Relaxed structures: Sc2PBi

Hydrostatic pressure was applied to Sc2PBi. The atoms and the lattice relaxed at each pressure.

Sc2PBi (P63/mmc), relaxed in vdW-DF3-opt1 (Quantum ESPRESSO):
{"group": "P6_3/mmc", "cell": {"a": 3.815, "c": 13.861}, "sites": [["Bi", "2c", "1/3", "2/3", 0.25], ["P", "2a", 0, 0, 0], ["Sc", "4f", "1/3", "2/3", 0.6017]]}

Sc2PBi (P63/mmc), at 0.5 GPa, relaxed in r2SCAN (our DFT code):
{"group": "P6_3/mmc", "cell": {"a": 3.914, "c": 13.557}, "sites": [["Bi", "2c", "1/3", "2/3", 0.25], ["P", "2a", 0, 0, 0], ["Sc", "4f", "1/3", "2/3", 0.6051]]}

Sc2PBi (P63/mmc), at 0.5 GPa, relaxed in PBEsol (our DFT code):
{"group": "P6_3/mmc", "cell": {"a": 3.765, "c": 14.024}, "sites": [["Bi", "2c", "1/3", "2/3", 0.25], ["P", "2a", 0, 0, 0], ["Sc", "4f", "1/3", "2/3", 0.6002]]}

Sc2PBi (P63/mmc), at 0.5 GPa, relaxed in vdW-DF3-opt1 (Quantum ESPRESSO):
{"group": "P6_3/mmc", "cell": {"a": 3.805, "c": 13.849}, "sites": [["Bi", "2c", "1/3", "2/3", 0.25], ["P", "2a", 0, 0, 0], ["Sc", "4f", "1/3", "2/3", 0.6017]]}

Sc2PBi (P63/mmc), at 0.5 GPa, relaxed in r2SCAN+SOC (our DFT code):
{"group": "P6_3/mmc", "cell": {"a": 3.913, "c": 13.534}, "sites": [["Bi", "2c", "1/3", "2/3", 0.25], ["P", "2a", 0, 0, 0], ["Sc", "4f", "1/3", "2/3", 0.6047]]}

Sc2PBi (P63/mmc), at 0.5 GPa, relaxed in HSE06 (our DFT code):
{"group": "P6_3/mmc", "cell": {"a": 3.934, "c": 13.37}, "sites": [["Bi", "2c", "1/3", "2/3", 0.25], ["P", "2a", 0, 0, 0], ["Sc", "4f", "1/3", "2/3", 0.6067]]}

Sc2PBi (P63/mmc), at 0.5 GPa, relaxed in HISS (our DFT code):
{"group": "P6_3/mmc", "cell": {"a": 3.945, "c": 13.295}, "sites": [["Bi", "2c", "1/3", "2/3", 0.25], ["P", "2a", 0, 0, 0], ["Sc", "4f", "1/3", "2/3", 0.6076]]}

Sc2PBi (P63/mmc), at 1 GPa, relaxed in r2SCAN (our DFT code):
{"group": "P6_3/mmc", "cell": {"a": 3.904, "c": 13.546}, "sites": [["Bi", "2c", "1/3", "2/3", 0.25], ["P", "2a", 0, 0, 0], ["Sc", "4f", "1/3", "2/3", 0.605]]}

Sc2PBi (P63/mmc), at 1 GPa, relaxed in PBEsol (our DFT code):
{"group": "P6_3/mmc", "cell": {"a": 3.755, "c": 14.015}, "sites": [["Bi", "2c", "1/3", "2/3", 0.25], ["P", "2a", 0, 0, 0], ["Sc", "4f", "1/3", "2/3", 0.6002]]}

Sc2PBi (P63/mmc), at 1 GPa, relaxed in vdW-DF3-opt1 (Quantum ESPRESSO):
{"group": "P6_3/mmc", "cell": {"a": 3.795, "c": 13.838}, "sites": [["Bi", "2c", "1/3", "2/3", 0.25], ["P", "2a", 0, 0, 0], ["Sc", "4f", "1/3", "2/3", 0.6017]]}

Sc2PBi (P63/mmc), at 1 GPa, relaxed in r2SCAN+SOC (our DFT code):
{"group": "P6_3/mmc", "cell": {"a": 3.903, "c": 13.521}, "sites": [["Bi", "2c", "1/3", "2/3", 0.25], ["P", "2a", 0, 0, 0], ["Sc", "4f", "1/3", "2/3", 0.6046]]}

Sc2PBi (P63/mmc), at 1 GPa, relaxed in HSE06 (our DFT code):
{"group": "P6_3/mmc", "cell": {"a": 3.925, "c": 13.353}, "sites": [["Bi", "2c", "1/3", "2/3", 0.25], ["P", "2a", 0, 0, 0], ["Sc", "4f", "1/3", "2/3", 0.6066]]}

Sc2PBi (P63/mmc), at 1 GPa, relaxed in HISS (our DFT code):
{"group": "P6_3/mmc", "cell": {"a": 3.937, "c": 13.274}, "sites": [["Bi", "2c", "1/3", "2/3", 0.25], ["P", "2a", 0, 0, 0], ["Sc", "4f", "1/3", "2/3", 0.6076]]}

Sc2PBi (P63/mmc), at 1.5 GPa, relaxed in r2SCAN (our DFT code):
{"group": "P6_3/mmc", "cell": {"a": 3.894, "c": 13.535}, "sites": [["Bi", "2c", "1/3", "2/3", 0.25], ["P", "2a", 0, 0, 0], ["Sc", "4f", "1/3", "2/3", 0.6049]]}

Sc2PBi (P63/mmc), at 1.5 GPa, relaxed in PBEsol (our DFT code):
{"group": "P6_3/mmc", "cell": {"a": 3.745, "c": 14.004}, "sites": [["Bi", "2c", "1/3", "2/3", 0.25], ["P", "2a", 0, 0, 0], ["Sc", "4f", "1/3", "2/3", 0.6002]]}

Sc2PBi (P63/mmc), at 1.5 GPa, relaxed in vdW-DF3-opt1 (Quantum ESPRESSO):
{"group": "P6_3/mmc", "cell": {"a": 3.785, "c": 13.827}, "sites": [["Bi", "2c", "1/3", "2/3", 0.25], ["P", "2a", 0, 0, 0], ["Sc", "4f", "1/3", "2/3", 0.6017]]}

Sc2PBi (P63/mmc), at 1.5 GPa, relaxed in r2SCAN+SOC (our DFT code):
{"group": "P6_3/mmc", "cell": {"a": 3.893, "c": 13.509}, "sites": [["Bi", "2c", "1/3", "2/3", 0.25], ["P", "2a", 0, 0, 0], ["Sc", "4f", "1/3", "2/3", 0.6046]]}

Sc2PBi (P63/mmc), at 1.5 GPa, relaxed in HSE06 (our DFT code):
{"group": "P6_3/mmc", "cell": {"a": 3.914, "c": 13.343}, "sites": [["Bi", "2c", "1/3", "2/3", 0.25], ["P", "2a", 0, 0, 0], ["Sc", "4f", "1/3", "2/3", 0.6065]]}

Sc2PBi (P63/mmc), at 1.5 GPa, relaxed in HISS (our DFT code):
{"group": "P6_3/mmc", "cell": {"a": 3.929, "c": 13.253}, "sites": [["Bi", "2c", "1/3", "2/3", 0.25], ["P", "2a", 0, 0, 0], ["Sc", "4f", "1/3", "2/3", 0.6076]]}

Sc2PBi (P63/mmc), at 2 GPa, relaxed in r2SCAN (our DFT code):
{"group": "P6_3/mmc", "cell": {"a": 3.884, "c": 13.527}, "sites": [["Bi", "2c", "1/3", "2/3", 0.25], ["P", "2a", 0, 0, 0], ["Sc", "4f", "1/3", "2/3", 0.6048]]}

Sc2PBi (P63/mmc), at 2 GPa, relaxed in PBEsol (our DFT code):
{"group": "P6_3/mmc", "cell": {"a": 3.736, "c": 13.994}, "sites": [["Bi", "2c", "1/3", "2/3", 0.25], ["P", "2a", 0, 0, 0], ["Sc", "4f", "1/3", "2/3", 0.6002]]}

Sc2PBi (P63/mmc), at 2 GPa, relaxed in vdW-DF3-opt1 (Quantum ESPRESSO):
{"group": "P6_3/mmc", "cell": {"a": 3.776, "c": 13.817}, "sites": [["Bi", "2c", "1/3", "2/3", 0.25], ["P", "2a", 0, 0, 0], ["Sc", "4f", "1/3", "2/3", 0.6017]]}

Sc2PBi (P63/mmc), at 2 GPa, relaxed in r2SCAN+SOC (our DFT code):
{"group": "P6_3/mmc", "cell": {"a": 3.883, "c": 13.497}, "sites": [["Bi", "2c", "1/3", "2/3", 0.25], ["P", "2a", 0, 0, 0], ["Sc", "4f", "1/3", "2/3", 0.6045]]}

Sc2PBi (P63/mmc), at 2 GPa, relaxed in HSE06 (our DFT code):
{"group": "P6_3/mmc", "cell": {"a": 3.904, "c": 13.337}, "sites": [["Bi", "2c", "1/3", "2/3", 0.25], ["P", "2a", 0, 0, 0], ["Sc", "4f", "1/3", "2/3", 0.6064]]}

Sc2PBi (P63/mmc), at 2 GPa, relaxed in HISS (our DFT code):
{"group": "P6_3/mmc", "cell": {"a": 3.921, "c": 13.233}, "sites": [["Bi", "2c", "1/3", "2/3", 0.25], ["P", "2a", 0, 0, 0], ["Sc", "4f", "1/3", "2/3", 0.6075]]}

Sc2PBi (P63/mmc), at 2 GPa, relaxed in LDA (CP2K):
{"group": "P6_3/mmc", "cell": {"a": 3.72, "c": 13.753}, "sites": [["Bi", "2c", "1/3", "2/3", 0.25], ["P", "2a", 0, 0, 0], ["Sc", "4f", "1/3", "2/3", 0.6012]]}
